Relaxed structures from a DFT study of a vacancy of Ge next to a vacancy of Si in SiGe (F-43m)

They can include metastable forms and reference structures, such as a clean host or a free molecule. Learned potentials proposed many of the starting structures, and made any amorphous part.

A periodic cell (127 Ge and 127 Si atoms, charge -3, net moment 3 μB), relaxed in HSE06:
254
Lattice="-11.1025 11.1025 11.1025 11.1025 -11.1025 11.1025 11.1025 11.1025 -11.1025" pbc="T T T"
Si 9.715 9.716 -9.714
Ge 8.329 8.323 -8.325
Si 9.722 6.94 -6.93
Ge 8.327 11.106 -5.554
Ge 13.878 5.56 -5.532
Ge 11.114 8.324 -5.533
Si 9.72 4.167 -4.16
Si 6.937 6.936 -4.168
Si 9.717 9.72 -4.159
Si 6.936 12.511 -4.182
Si 15.277 4.193 -4.133
Si 12.517 6.957 -4.123
Ge 13.878 2.794 -2.766
Ge 5.546 5.545 -2.781
Ge 11.106 5.556 -2.77
Ge 8.323 8.325 -2.78
Ge 5.552 11.114 -2.786
Ge 11.119 11.08 -2.755
Si 9.721 1.396 -1.387
Si 15.269 1.402 -1.38
Si 1.393 4.158 -1.393
Si 6.937 4.158 -1.39
Si 12.515 4.202 -1.37
Si 4.163 6.938 -1.389
Si 9.709 6.941 -1.385
Si 6.939 9.72 -1.392
Si 4.16 12.501 -1.399
Ge 13.878 0.007 0.003
Ge 19.43 0.006 0.002
Ge 5.548 2.769 -0.002
Ge 11.113 2.793 -0.003
Ge 16.654 2.804 0.001
Ge 8.323 5.546 -0.002
Ge 2.774 5.55 0.002
Ge 13.924 5.631 -0.024
Ge 5.551 8.327 0.001
Ge 11.108 8.316 -0.009
Ge 2.774 11.108 -0.005
Ge 8.331 11.1 0.002
Ge 5.551 13.883 -0.005
Ge 2.774 16.656 -0.005
Si 4.162 -1.387 1.389
Si 9.715 -1.387 1.389
Si 15.265 -1.387 1.389
Si 1.383 1.393 1.387
Si 6.937 1.383 1.391
Si 12.493 1.401 1.393
Si 18.038 1.403 1.383
Si 4.162 4.159 1.391
Si 9.716 4.166 1.393
Si 15.267 4.212 1.377
Si 1.382 6.941 1.386
Si 6.939 6.934 1.393
Si 12.526 6.981 1.4
Si 4.162 9.717 1.39
Si 9.727 9.712 1.386
Si 1.386 12.493 1.39
Si 6.939 12.492 1.385
Si -1.389 15.258 1.395
Si 4.164 15.271 1.388
Si 1.39 18.045 1.391
Ge 2.776 -2.773 2.783
Ge 8.327 -2.774 2.783
Ge -0.001 0.004 2.782
Ge 5.551 -0.004 2.784
Ge 11.102 0.006 2.78
Ge 16.654 0.008 2.773
Ge 2.774 2.772 2.785
Ge 8.326 2.772 2.78
Ge 13.889 2.802 2.764
Ge 5.552 5.54 2.787
Ge -0.013 5.559 2.777
Ge 11.118 5.569 2.754
Ge 2.774 8.322 2.781
Ge 8.331 8.328 2.773
Ge -0.003 11.099 2.773
Ge 5.55 11.106 2.78
Ge 2.775 13.883 2.778
Ge 0.002 16.653 2.776
Si -1.424 6.964 4.128
Si 4.166 -4.156 4.179
Si 9.717 -4.168 4.167
Si 1.39 -1.383 4.178
Si 6.936 -1.393 4.179
Si 12.485 -1.389 4.169
Si 18.04 -1.385 4.16
Si -1.394 1.402 4.161
Si 4.161 1.381 4.18
Si 9.708 1.385 4.178
Si 15.264 1.403 4.157
Si 6.935 4.145 4.184
Si 1.379 4.166 4.165
Si 12.494 4.184 4.155
Si 4.16 6.928 4.175
Si 9.724 6.938 4.159
Si 1.386 9.717 4.166
Si 6.939 9.711 4.165
Si -1.389 12.49 4.163
Si 4.165 12.499 4.172
Si 9.71 12.488 4.162
Si -4.159 15.246 4.159
Si 1.393 15.274 4.173
Ge 16.651 -2.778 5.545
Ge 13.877 0.008 5.548
Ge 11.108 2.786 5.547
Ge 16.659 2.813 5.52
Ge -2.782 5.563 5.531
Ge 13.905 5.615 5.481
Ge -0.014 8.322 5.539
Ge 11.124 8.344 5.521
Ge -2.788 11.083 5.522
Ge -2.778 16.646 5.546
Ge 8.323 -5.546 5.562
Ge 5.551 -2.775 5.58
Ge 11.092 -2.773 5.566
Ge 2.787 -0.012 5.579
Ge 8.318 -0.004 5.577
Ge 5.556 2.744 5.589
Ge 0.005 2.771 5.562
Ge 2.777 5.531 5.57
Ge 8.332 5.549 5.551
Ge 5.551 8.322 5.556
Ge 2.775 11.105 5.556
Ge 8.322 11.106 5.555
Ge 0 13.877 5.551
Ge 5.546 13.894 5.567
Si 12.495 -4.169 6.934
Si 15.265 -1.385 6.935
Si 12.482 1.389 6.942
Si -1.395 4.171 6.928
Si 9.707 4.153 6.946
Si 15.258 4.197 6.902
Si 1.38 6.935 6.936
Si 6.937 6.929 6.945
Si 12.497 6.944 6.913
Si -4.181 6.959 6.904
Si -1.39 9.722 6.929
Si 4.164 9.715 6.944
Si 9.722 9.711 6.927
Si -4.159 12.485 6.919
Si 1.393 12.5 6.947
Si 6.938 12.495 6.944
Si 6.943 -4.168 6.967
Si 4.165 -1.399 6.989
Si 9.691 -1.401 6.97
Si 6.914 1.33 7.007
Si 1.392 1.379 6.961
Si 4.156 4.127 6.973
Ge 8.323 -8.317 8.332
Ge 11.108 -5.552 8.326
Ge 13.876 -2.774 8.326
Ge 11.09 0.001 8.335
Ge -2.77 2.775 8.325
Ge 8.321 2.756 8.339
Ge 13.88 2.795 8.306
Ge 0.005 5.537 8.33
Ge 5.553 5.533 8.338
Ge -5.55 5.562 8.308
Ge 11.108 5.554 8.313
Ge -2.779 8.324 8.311
Ge 2.773 8.322 8.328
Ge 8.33 8.327 8.323
Ge -5.552 11.097 8.308
Ge 0.001 11.102 8.325
Ge 5.548 11.108 8.334
Ge -2.778 13.873 8.319
Ge 5.523 -5.494 8.385
Ge 2.825 -2.801 8.41
Ge 8.288 -2.764 8.386
Ge 2.803 2.706 8.391
Ge 5.573 -0.102 8.45
Si 9.717 -9.712 9.71
Si 6.944 -6.913 9.711
Si 9.716 -4.172 9.706
Si 12.484 -1.39 9.718
Si -1.378 1.383 9.714
Si 9.68 1.354 9.74
Si 1.394 4.138 9.72
Si 6.923 4.13 9.734
Si -4.166 4.17 9.704
Si 12.483 4.16 9.711
Si -6.941 6.942 9.704
Si -1.39 6.936 9.707
Si 4.161 6.929 9.718
Si 9.713 6.931 9.712
Si -4.163 9.715 9.704
Si 1.389 9.717 9.717
Si 6.941 9.715 9.716
Si 12.491 9.712 9.706
Si -6.937 12.483 9.705
Si 1.425 -1.379 9.759
Si 4.137 1.261 9.83
Si 4.355 -3.994 9.889
Si 6.811 -1.623 9.929
Ge 11.092 -8.313 11.105
Ge 8.288 -5.494 11.114
Ge 11.089 -2.773 11.106
Ge 8.261 -0.048 11.107
Ge 0.022 2.746 11.12
Ge 5.556 2.716 11.129
Ge 11.09 2.765 11.098
Ge -2.773 5.547 11.102
Ge 2.78 5.533 11.109
Ge 8.325 5.536 11.1
Ge -5.551 8.328 11.099
Ge -0.001 8.324 11.101
Ge 5.551 8.323 11.104
Ge 11.102 8.326 11.1
Ge -8.331 11.103 11.099
Ge -2.774 11.103 11.099
Ge 2.879 -0.235 11.327
Si 6.809 -3.951 12.253
Si 9.691 -6.909 12.477
Si 9.697 -1.383 12.495
Si 1.429 1.327 12.477
Si 4.164 4.13 12.492
Si -1.38 4.151 12.487
Si -4.162 6.94 12.491
Si 1.388 6.931 12.487
Si 6.94 6.929 12.491
Si 6.894 1.311 12.556
Ge 2.881 -2.55 13.636
Ge 5.355 -0.211 13.662
Ge 5.571 -5.429 13.776
Ge 8.258 -2.771 13.827
Ge 8.319 -8.302 13.875
Ge 0 0.007 13.887
Ge 2.786 2.734 13.887
Ge 8.317 2.749 13.859
Ge -2.78 2.779 13.882
Ge 0.002 5.543 13.882
Ge 5.55 5.533 13.873
Ge -5.554 5.558 13.885
Ge 2.772 8.324 13.879
Si 4.135 -4.047 15.137
Si 6.913 -6.872 15.208
Si 1.43 -1.405 15.204
Si 6.89 -1.322 15.185
Si 4.233 1.314 15.191
Si 1.4 4.144 15.255
Si -4.164 4.168 15.271
Si 4.165 6.93 15.259
Ge 5.554 -2.75 16.592
Ge 2.785 0.008 16.61
Ge 5.537 2.747 16.625
Ge 2.776 5.542 16.648
Ge 0 2.773 16.652
Si 4.164 -1.387 18.007
Si 1.4 1.376 18.021
Si 4.171 4.15 18.028
Si -1.383 4.161 18.04
Ge 2.78 -2.769 19.411
Ge 0.003 0.003 19.42
Ge 2.776 2.77 19.42

A periodic cell (127 Ge and 127 Si atoms, charge -3, net moment 1 μB), relaxed in HSE06:
254
Lattice="-11.1025 11.1025 11.1025 11.1025 -11.1025 11.1025 11.1025 11.1025 -11.1025" pbc="T T T"
Si 6.945 9.708 -6.933
Si 12.488 9.711 -6.931
Ge 13.88 5.557 -5.545
Ge 11.093 8.316 -5.547
Ge 8.34 11.098 -5.536
Si 15.269 4.166 -4.158
Si 6.937 6.922 -4.169
Si 4.171 9.708 -4.168
Si 6.942 12.494 -4.165
Si 4.161 15.269 -4.163
Si 12.491 6.946 -4.149
Si 9.739 9.715 -4.133
Ge 13.877 2.774 -2.772
Ge 5.533 5.523 -2.804
Ge 11.094 5.547 -2.779
Ge 8.325 8.318 -2.778
Ge 5.555 11.101 -2.776
Ge 2.777 13.879 -2.772
Si 15.266 1.384 -1.386
Si 1.394 4.157 -1.393
Si 6.936 4.153 -1.412
Si 12.488 4.166 -1.385
Si 18.044 4.154 -1.395
Si 4.167 6.926 -1.398
Si 9.719 6.943 -1.383
Si 1.397 9.711 -1.395
Si 6.946 9.714 -1.384
Si 4.166 12.49 -1.386
Si 1.385 15.268 -1.385
Ge 0.004 2.775 0
Ge 5.548 2.767 -0.015
Ge 11.094 2.769 -0.008
Ge 16.653 2.775 0.003
Ge 2.776 5.547 0
Ge 8.322 5.542 -0.011
Ge 13.871 5.559 0.007
Ge 0.016 8.319 -0.008
Ge 5.551 8.32 -0.004
Ge 11.108 8.332 0.009
Ge 2.776 11.103 0.003
Ge 8.339 11.105 0.001
Ge -0.008 13.884 0.006
Ge 5.558 13.897 -0.017
Ge 2.781 16.662 -0.009
Si 1.392 1.383 1.384
Si 6.937 1.386 1.381
Si 12.485 1.385 1.384
Si 18.045 1.386 1.39
Si -1.386 4.16 1.388
Si 4.167 4.158 1.383
Si 9.711 4.161 1.387
Si 15.265 4.169 1.391
Si 1.391 6.936 1.388
Si 6.944 6.937 1.388
Si 12.491 6.952 1.402
Si 4.165 9.71 1.39
Si 9.737 9.732 1.404
Si 1.382 12.49 1.391
Si 6.946 12.501 1.381
Si -1.401 15.265 1.402
Si 4.166 15.271 1.384
Si 1.389 18.045 1.387
Si -1.386 20.812 1.388
Ge 2.779 -2.772 2.776
Ge 8.326 -2.776 2.778
Ge 0.002 -0.001 2.778
Ge 5.543 0.008 2.777
Ge 11.101 -0.006 2.776
Ge 16.652 -0.006 2.774
Ge -2.776 2.778 2.784
Ge 2.757 2.793 2.778
Ge 8.322 2.772 2.776
Ge 13.874 2.775 2.774
Ge 5.552 5.548 2.778
Ge -0.052 5.603 2.779
Ge 11.1 5.552 2.776
Ge 2.773 8.326 2.784
Ge 8.337 8.33 2.772
Ge -0.02 11.111 2.774
Ge 5.556 11.104 2.774
Ge 2.776 13.882 2.773
Ge -0.002 16.656 2.776
Si -1.483 7.034 4.129
Si 4.168 -4.16 4.167
Si 6.934 -1.383 4.167
Si 12.491 -1.397 4.162
Si -1.382 1.389 4.173
Si 4.151 1.4 4.169
Si 9.71 1.383 4.167
Si 15.264 1.386 4.163
Si 1.357 4.193 4.165
Si 6.942 4.165 4.172
Si 12.485 4.162 4.168
Si 4.162 6.932 4.173
Si 9.734 6.959 4.171
Si 1.374 9.722 4.156
Si 6.945 9.708 4.169
Si -1.402 12.505 4.174
Si 4.164 12.491 4.163
Si 1.389 15.271 4.168
Si -1.408 18.021 4.172
Ge -2.963 11.098 5.35
Ge 16.651 -2.79 5.543
Ge 16.654 2.779 5.548
Ge -2.802 5.595 5.536
Ge -0.044 8.352 5.536
Ge 11.15 8.371 5.531
Ge 2.771 11.101 5.549
Ge 8.34 11.105 5.543
Ge -2.821 16.605 5.531
Ge 8.331 -5.549 5.556
Ge 5.55 -2.77 5.562
Ge 11.1 -2.781 5.556
Ge 2.773 0.002 5.566
Ge 8.321 0.001 5.562
Ge 13.877 -0.005 5.553
Ge 0.001 2.783 5.567
Ge 5.549 2.777 5.566
Ge 11.096 2.773 5.558
Ge 2.767 5.549 5.567
Ge 13.88 5.548 5.552
Ge 8.337 5.56 5.556
Ge 5.555 8.313 5.566
Ge 0.003 13.876 5.552
Ge 5.555 13.879 5.553
Si -4.215 7.052 6.828
Si -1.502 9.765 6.828
Si 6.942 -4.161 6.947
Si 12.499 -4.177 6.927
Si 9.712 -1.392 6.947
Si 12.487 1.384 6.945
Si -1.403 4.192 6.925
Si 1.359 6.953 6.925
Si 12.496 6.951 6.933
Si 4.159 9.711 6.938
Si 9.731 9.716 6.934
Si -4.213 12.506 6.861
Si 1.384 12.492 6.94
Si 6.945 12.482 6.935
Si -1.4 15.26 6.933
Si 4.167 -1.382 6.961
Si 1.399 1.393 6.969
Si 6.933 1.384 6.961
Si 4.158 4.152 6.969
Si 9.707 4.162 6.953
Si 6.938 6.914 6.97
Ge 11.106 -5.555 8.322
Ge 5.548 -5.543 8.34
Ge 8.321 -2.771 8.347
Ge 13.881 -2.783 8.319
Ge 11.094 0.002 8.339
Ge -2.771 2.786 8.32
Ge 0.001 5.55 8.327
Ge -5.547 5.609 8.269
Ge 11.106 5.56 8.324
Ge -2.798 8.348 8.279
Ge 2.765 8.321 8.321
Ge 8.335 8.328 8.324
Ge -5.546 11.098 8.288
Ge -0.058 11.097 8.269
Ge 5.552 11.098 8.327
Ge -2.799 13.851 8.287
Ge 2.772 -2.765 8.353
Ge 0.042 -0.007 8.38
Ge 5.555 -0.004 8.365
Ge 2.802 2.749 8.385
Ge 8.315 2.778 8.353
Ge 5.558 5.508 8.381
Si 9.722 -4.172 9.711
Si 4.165 -4.148 9.735
Si -1.375 1.4 9.721
Si 9.699 1.385 9.735
Si -4.166 4.199 9.68
Si 1.391 4.159 9.728
Si 4.15 6.924 9.721
Si 9.71 6.934 9.719
Si -6.941 6.954 9.695
Si -1.404 6.955 9.683
Si -4.173 9.724 9.695
Si 1.352 9.716 9.68
Si 6.939 9.707 9.719
Si -6.935 12.486 9.684
Si -1.402 12.491 9.696
Si 1.465 -1.365 9.815
Si 6.942 -1.392 9.757
Si 4.194 1.357 9.809
Si 6.916 4.085 9.815
Ge 8.334 -5.568 11.094
Ge 0.041 2.744 11.125
Ge 2.806 5.508 11.126
Ge 8.321 5.544 11.112
Ge -2.766 5.553 11.091
Ge -5.546 8.328 11.093
Ge -0.002 8.316 11.091
Ge 5.548 8.313 11.104
Ge 11.111 8.332 11.091
Ge -8.319 11.105 11.088
Ge -2.777 11.096 11.093
Ge 2.757 11.095 11.085
Ge 8.333 11.102 11.098
Ge 5.529 -2.758 11.153
Ge 8.309 0.022 11.152
Ge 2.907 -0.039 11.294
Ge 5.59 2.642 11.295
Si 6.944 -4.176 12.458
Si 9.727 -1.394 12.457
Si -1.366 4.159 12.48
Si -4.159 6.939 12.484
Si 1.392 6.916 12.481
Si 6.921 6.915 12.507
Si -6.938 9.716 12.484
Si -1.388 9.71 12.484
Si 4.152 9.706 12.483
Si 1.478 1.437 12.565
Si 4.113 4.07 12.568
Si 4.421 -1.369 12.805
Si 6.92 1.13 12.805
Ge 8.202 -2.65 13.817
Ge 5.542 -5.532 13.877
Ge 2.782 -2.765 13.881
Ge 0.049 0.013 13.88
Ge -2.76 2.776 13.876
Ge 8.315 2.769 13.882
Ge 0.022 5.528 13.891
Ge 5.537 5.5 13.881
Ge -5.546 5.553 13.879
Ge 2.774 8.31 13.877
Ge 8.323 8.316 13.875
Ge 2.978 2.569 14.104
Si 6.553 -1 14.647
Si 1.45 4.1 15.207
Si 6.931 -6.926 15.259
Si 4.148 -4.149 15.277
Si 1.485 -1.305 15.296
Si -1.361 1.389 15.263
Si 6.855 4.064 15.299
Si -4.155 4.162 15.265
Si -1.381 6.931 15.259
Si 4.162 6.911 15.263
Ge 5.557 -2.588 16.452
Ge 2.982 0.214 16.522
Ge 5.334 2.562 16.521
Ge 0.029 2.788 16.643
Ge 2.764 5.52 16.643
Si 4.15 -1.337 17.963
Si 1.44 1.373 17.985
Si 4.181 4.11 17.984
Si -1.375 4.154 18.03
Ge 2.802 -2.751 19.388
Ge 0.027 0.017 19.401
Ge -2.769 2.772 19.422
Ge 2.771 2.781 19.41
Si 1.398 -1.385 20.793
Si -1.375 1.384 20.807

A periodic cell (127 Ge and 127 Si atoms, charge -2), relaxed in DD-r2SCAN (7.7% exact exchange):
254
Lattice="-11.077 11.077 11.077 11.077 -11.077 11.077 11.077 11.077 -11.077" pbc="T T T"
Si 6.924 9.688 -6.92
Si 12.458 9.689 -6.921
Ge 13.842 5.54 -5.536
Ge 11.071 8.299 -5.537
Ge 8.312 11.075 -5.533
Ge 5.539 13.851 -5.537
Si 6.921 6.907 -4.16
Si 4.156 9.688 -4.155
Si 6.926 12.464 -4.151
Si 15.232 4.161 -4.146
Si 12.463 6.928 -4.144
Si 9.701 9.692 -4.142
Ge 13.842 2.772 -2.768
Ge 5.527 5.516 -2.791
Ge 11.071 5.536 -2.772
Ge 8.307 8.3 -2.772
Ge 5.539 11.076 -2.769
Ge 2.766 13.85 -2.768
Si 15.229 1.386 -1.384
Si 1.388 4.15 -1.39
Si 6.921 4.148 -1.401
Si 12.463 4.163 -1.38
Si 4.155 6.913 -1.395
Si 9.699 6.928 -1.38
Si 1.383 9.691 -1.385
Si 6.926 9.69 -1.385
Si 4.152 12.463 -1.384
Ge 0 2.771 -0.002
Ge 5.536 2.766 -0.009
Ge 11.071 2.771 -0.008
Ge 16.613 2.773 0.002
Ge 2.767 5.538 -0.002
Ge 8.307 5.535 -0.008
Ge 13.848 5.556 0.008
Ge -0.003 8.309 0.001
Ge 5.537 8.303 -0.004
Ge 11.089 8.315 0.007
Ge 2.765 11.079 0.002
Ge 8.314 11.075 0.002
Ge 5.54 13.852 -0.005
Ge 2.767 16.621 -0.008
Si 1.386 1.382 1.381
Si 6.924 1.387 1.38
Si 12.458 1.387 1.381
Si 18.001 1.386 1.384
Si -1.385 4.155 1.383
Si 4.156 4.152 1.381
Si 9.701 4.166 1.384
Si 15.233 4.164 1.389
Si 1.383 6.923 1.383
Si 6.926 6.923 1.383
Si 12.497 6.967 1.403
Si 4.152 9.691 1.384
Si 9.706 9.701 1.394
Si 1.374 12.459 1.389
Si 6.927 12.464 1.383
Si 4.151 15.234 1.381
Si 1.372 17.991 1.384
Si -1.385 20.766 1.383
Ge -0.001 -0.001 2.769
Ge 5.538 0 2.768
Ge 11.076 -0.001 2.769
Ge 16.615 -0.002 2.77
Ge -2.772 2.773 2.772
Ge 2.765 2.772 2.768
Ge 8.312 2.775 2.767
Ge 13.844 2.774 2.768
Ge 5.539 5.538 2.769
Ge -0.015 5.553 2.772
Ge 11.095 5.56 2.766
Ge 2.765 8.31 2.772
Ge 8.314 8.309 2.767
Ge -0.02 11.077 2.77
Ge 5.539 11.077 2.77
Ge 2.764 13.848 2.768
Ge -0.022 16.597 2.766
Ge 2.763 19.38 2.767
Si -1.413 6.951 4.144
Si 4.152 -4.154 4.155
Si 6.924 -1.386 4.155
Si 12.463 -1.389 4.152
Si -1.385 1.386 4.155
Si 4.152 1.386 4.155
Si 9.692 1.385 4.155
Si 15.229 1.386 4.156
Si 1.377 4.161 4.153
Si 6.926 4.157 4.156
Si 12.462 4.161 4.157
Si 4.152 6.923 4.155
Si 9.709 6.937 4.157
Si 1.374 9.696 4.152
Si 6.927 9.69 4.157
Si -1.415 12.46 4.152
Si 4.152 12.463 4.156
Si 1.377 15.23 4.157
Si -1.399 17.983 4.157
Ge 8.309 -5.54 5.54
Ge 5.536 -2.767 5.543
Ge 11.077 -2.771 5.54
Ge 16.613 -2.779 5.535
Ge 2.767 -0.001 5.543
Ge 8.305 0.002 5.543
Ge 13.842 -0.001 5.542
Ge -0.002 2.772 5.542
Ge 5.539 2.771 5.543
Ge 11.075 2.773 5.541
Ge 2.766 5.54 5.542
Ge 8.316 5.544 5.54
Ge -2.778 5.556 5.537
Ge 13.853 5.551 5.531
Ge -0.018 8.316 5.537
Ge 5.54 8.303 5.544
Ge 11.113 8.337 5.521
Ge -2.85 11.063 5.471
Ge 2.764 11.076 5.54
Ge 8.317 11.079 5.535
Ge -0.013 13.838 5.531
Ge 5.539 13.849 5.542
Ge -2.799 16.579 5.521
Si 6.924 -4.154 6.924
Si 12.465 -4.16 6.919
Si 4.156 -1.381 6.933
Si 9.692 -1.386 6.925
Si 1.385 1.387 6.931
Si 6.918 1.382 6.933
Si 12.454 1.383 6.931
Si -1.39 4.163 6.922
Si 4.151 4.153 6.931
Si 9.687 4.152 6.933
Si 15.228 4.161 6.922
Si 1.375 6.928 6.922
Si 6.923 6.914 6.935
Si 12.467 6.934 6.918
Si -4.173 6.967 6.887
Si -1.429 9.711 6.887
Si 4.151 9.689 6.926
Si 9.708 9.693 6.917
Si -4.214 12.477 6.852
Si 1.377 12.464 6.922
Si 6.927 12.459 6.922
Si -1.396 15.225 6.918
Ge 8.309 -8.306 8.307
Ge 5.536 -5.524 8.322
Ge 11.077 -5.539 8.307
Ge 2.77 -2.761 8.325
Ge 8.306 -2.768 8.31
Ge 13.844 -2.771 8.307
Ge 0.018 -0.003 8.329
Ge 5.538 0 8.327
Ge 11.062 0.002 8.322
Ge -2.761 2.771 8.314
Ge 2.776 2.761 8.321
Ge 8.299 2.767 8.325
Ge 0.002 5.536 8.314
Ge 5.541 5.52 8.329
Ge 11.079 5.544 8.305
Ge -5.536 5.56 8.29
Ge -2.777 8.315 8.296
Ge 2.767 8.299 8.314
Ge 8.315 8.308 8.305
Ge -5.541 11.079 8.28
Ge -0.022 11.074 8.289
Ge 5.539 11.076 8.308
Ge -2.799 13.828 8.271
Si 6.924 -6.922 9.692
Si 9.694 -4.156 9.69
Si 4.164 -4.126 9.72
Si 1.42 -1.366 9.737
Si 6.929 -1.391 9.705
Si -1.368 1.388 9.706
Si 4.155 1.383 9.722
Si 9.664 1.374 9.72
Si 1.39 4.148 9.704
Si 6.904 4.118 9.737
Si -4.154 4.166 9.683
Si 12.452 4.152 9.697
Si -6.927 6.937 9.676
Si -1.39 6.928 9.685
Si 4.15 6.906 9.706
Si 9.687 6.916 9.697
Si -4.163 9.701 9.679
Si 1.372 9.692 9.683
Si 6.924 9.689 9.692
Si -6.924 12.462 9.673
Si -1.399 12.465 9.676
Ge 8.306 -5.536 11.078
Ge 5.528 -2.722 11.125
Ge 8.26 0.01 11.125
Ge 0.036 2.751 11.106
Ge 11.059 2.767 11.085
Ge -2.762 5.535 11.078
Ge 2.786 5.502 11.106
Ge 8.3 5.526 11.084
Ge -5.537 8.309 11.07
Ge 0.003 8.3 11.078
Ge 5.54 8.301 11.079
Ge 11.08 8.308 11.069
Ge -8.305 11.079 11.068
Ge -2.771 11.075 11.07
Ge 2.763 11.075 11.072
Ge 8.312 11.078 11.073
Ge 2.836 -0.014 11.158
Ge 5.552 2.702 11.158
Si 6.929 -4.142 12.455
Si 9.679 -1.391 12.455
Si 1.455 1.4 12.521
Si -1.369 4.148 12.463
Si 4.138 4.083 12.521
Si 9.648 4.118 12.48
Si -4.153 6.923 12.458
Si 1.39 6.907 12.463
Si 6.914 6.909 12.471
Si -6.926 9.69 12.457
Si -1.385 9.69 12.458
Si 4.151 9.688 12.46
Si 4.361 -1.228 12.619
Si 6.766 1.177 12.619
Ge 5.538 -5.519 13.847
Ge 2.836 -2.689 13.833
Ge 0.027 0.002 13.849
Ge 8.227 2.702 13.833
Ge -2.76 2.766 13.848
Ge -5.538 5.538 13.846
Ge 5.536 5.51 13.849
Ge -2.765 8.303 13.848
Ge 2.772 8.298 13.848
Ge 8.306 8.301 13.845
Ge 8.26 -2.722 13.856
Ge 0.022 5.516 13.858
Ge 2.91 2.628 14.021
Si 6.766 -1.228 15.023
Si 6.918 -6.913 15.229
Si 4.155 -4.124 15.229
Si 1.455 -1.325 15.246
Si -1.366 1.385 15.231
Si 1.43 4.108 15.215
Si 6.863 4.083 15.246
Si -4.15 4.152 15.229
Si -1.375 6.913 15.229
Si 4.153 6.904 15.231
Ge 5.552 -2.689 16.549
Ge 2.91 0.175 16.474
Ge 5.363 2.628 16.474
Ge 0.015 2.773 16.62
Ge 2.764 5.523 16.62
Si 4.138 -1.325 17.929
Si 1.43 1.368 17.954
Si -1.38 4.15 17.996
Si 4.17 4.108 17.954
Ge 2.786 -2.74 19.348
Ge 0.022 0.011 19.363
Ge 2.764 2.773 19.369
Si 1.39 -1.384 20.753
Si -1.375 1.383 20.76
